Relaxed crystal structures

LiThB (P-62m), relaxed in PBE:
{"group": "P-62m", "cell": {"a": 6.761, "c": 3.935}, "sites": [["Th", "3f", 0.411, 0, 0], ["B", "1a", 0, 0, 0], ["B", "2d", "1/3", "2/3", 0.5], ["Li", "3g", 0.7753, 0, 0.5]]}

Th3Co2IrBe3 (P-62m), relaxed in r2SCAN:
{"group": "P-62m", "cell": {"a": 6.953, "c": 3.744}, "sites": [["Th", "3f", 0.4376, 0, 0], ["Ir", "1a", 0, 0, 0], ["Co", "2d", "1/3", "2/3", 0.5], ["Be", "3g", 0.7973, 0, 0.5]]}

Th3CoBe2Al3 (P-62m), relaxed in r2SCAN:
{"group": "P-62m", "cell": {"a": 6.908, "c": 4.261}, "sites": [["Th", "3f", 0.408, 0, 0], ["Co", "1a", 0, 0, 0], ["Be", "2d", "1/3", "2/3", 0.5], ["Al", "3g", 0.7683, 0, 0.5]]}

Th3RuBe2Al3 (P-62m), relaxed in r2SCAN:
{"group": "P-62m", "cell": {"a": 6.907, "c": 4.37}, "sites": [["Th", "3f", 0.4136, 0, 0], ["Ru", "1a", 0, 0, 0], ["Be", "2d", "1/3", "2/3", 0.5], ["Al", "3g", 0.7658, 0, 0.5]]}

Th3PdBe2Al3 (P-62m), relaxed in r2SCAN:
{"group": "P-62m", "cell": {"a": 7.017, "c": 4.312}, "sites": [["Th", "3f", 0.4234, 0, 0], ["Pd", "1a", 0, 0, 0], ["Be", "2d", "1/3", "2/3", 0.5], ["Al", "3g", 0.7625, 0, 0.5]]}

Th3IrBe2Al3 (P-62m), relaxed in r2SCAN:
{"group": "P-62m", "cell": {"a": 7.014, "c": 4.267}, "sites": [["Th", "3f", 0.4203, 0, 0], ["Ir", "1a", 0, 0, 0], ["Be", "2d", "1/3", "2/3", 0.5], ["Al", "3g", 0.7684, 0, 0.5]]}

Th3CoAl3Si2 (P-62m), relaxed in r2SCAN:
{"group": "P-62m", "cell": {"a": 7.077, "c": 4.298}, "sites": [["Th", "3f", 0.3972, 0, 0], ["Co", "1a", 0, 0, 0], ["Si", "2d", "1/3", "2/3", 0.5], ["Al", "3g", 0.7767, 0, 0.5]]}

Th3IrAl3Si2 (P-62m), relaxed in r2SCAN:
{"group": "P-62m", "cell": {"a": 7.109, "c": 4.341}, "sites": [["Th", "3f", 0.4127, 0, 0], ["Ir", "1a", 0, 0, 0], ["Si", "2d", "1/3", "2/3", 0.5], ["Al", "3g", 0.7757, 0, 0.5]]}

Th3RuAl3Si2 (P-62m), relaxed in r2SCAN:
{"group": "P-62m", "cell": {"a": 7.077, "c": 4.384}, "sites": [["Th", "3f", 0.4086, 0, 0], ["Ru", "1a", 0, 0, 0], ["Si", "2d", "1/3", "2/3", 0.5], ["Al", "3g", 0.776, 0, 0.5]]}
